Relaxed structures: In0.1875Al0.125Ga0.6875As/Al0.3125Ga0.6875As0.8125P0.1875 on GaAs(001)

Each layer is strained to the substrate's lattice, and an alloy is one quasirandom cell.

A superlattice of the two layers (Al11As44Ga32In5P4), relaxed in r2SCAN:
96
Lattice="7.9917 0 0 0 7.9917 0 0 0 34.1807" pbc="T T T"
Ga 0.002 3.992 0.731
Ga 3.994 3.954 0.747
In 0.002 0.003 0.774
In 3.994 0.045 0.757
As 1.981 3.987 2.174
As 6.01 3.985 2.171
As 2.002 0.006 2.389
As 5.989 0.006 2.386
Ga 1.974 2.053 3.69
Ga 6.017 2.052 3.69
Ga 1.986 5.936 3.674
Ga 6.004 5.936 3.671
As 3.996 5.888 5.047
As -0.001 2.008 5.144
As 3.995 2.103 5.05
As 7.989 5.981 5.12
Ga 0 4.001 6.547
Ga 3.996 3.997 6.549
In 3.994 7.99 6.56
Al 7.991 7.983 6.565
As 1.997 3.989 7.953
As 5.995 3.997 7.952
As 1.899 7.987 8.092
As 6.087 7.99 8.091
Al 1.982 2.042 9.428
Ga 6.009 2.05 9.431
Ga 1.984 5.935 9.426
Ga 6.008 5.941 9.429
As 0.003 2.112 10.847
As 3.994 2.092 10.813
As 0 5.884 10.848
As 3.996 5.904 10.815
In 3.998 0.001 12.343
In 7.991 0.002 12.344
Ga 3.998 3.998 12.336
Ga 7.99 3.998 12.375
As 2.007 3.998 13.788
As 5.985 4 13.791
As 1.999 0 13.962
As 5.994 -0.001 13.964
Ga 2.002 2.039 15.274
Ga 5.99 2.039 15.274
Ga 1.999 5.955 15.28
Ga 5.994 5.956 15.283
As 0 2.027 16.685
As 3.996 2.027 16.693
As 0.002 5.967 16.704
As 3.995 5.966 16.694
Ga 3.996 0 18.075
Al 7.991 0.01 18.075
Al -0.001 3.986 18.13
Al 3.998 3.998 18.128
As 1.999 0.011 19.495
As 5.993 0.013 19.496
As 2.002 3.986 19.527
As 5.991 3.982 19.53
Ga 2.041 1.992 20.947
Al 5.952 1.991 20.946
Ga 1.997 6.001 20.906
Ga 5.996 6.001 20.904
As 0 1.994 22.318
P 3.996 1.995 22.3
As 0.001 5.998 22.322
As 3.996 5.997 22.301
Ga 0.001 0.005 23.731
Ga 3.995 0.046 23.661
Ga 0 3.992 23.731
Ga 3.995 3.95 23.662
As 2.023 0.007 25.1
As 5.968 0.004 25.1
As 2.023 3.989 25.11
As 5.967 3.993 25.111
Ga 2.047 1.991 26.52
Ga 5.944 1.991 26.515
Ga 2.055 6.002 26.508
Al 5.94 6.003 26.513
As -0.001 1.986 27.879
P 3.997 1.987 27.88
As 0.002 6.008 27.876
P 3.996 6.008 27.879
Ga 3.995 0.001 29.224
Al 3.996 3.998 29.17
Al 0 0.005 29.305
Al 0 3.992 29.256
As 2.025 3.987 30.606
As 5.966 3.981 30.606
As 2.023 0.012 30.688
As 5.968 0.011 30.689
Ga 2.017 5.958 32.041
Ga 5.976 5.955 32.038
Ga 2.059 2.039 32.081
Al 5.931 2.035 32.082
As 7.99 2.081 33.414
As 0.001 5.912 33.419
P 3.996 2.096 33.457
As 3.996 5.904 33.462
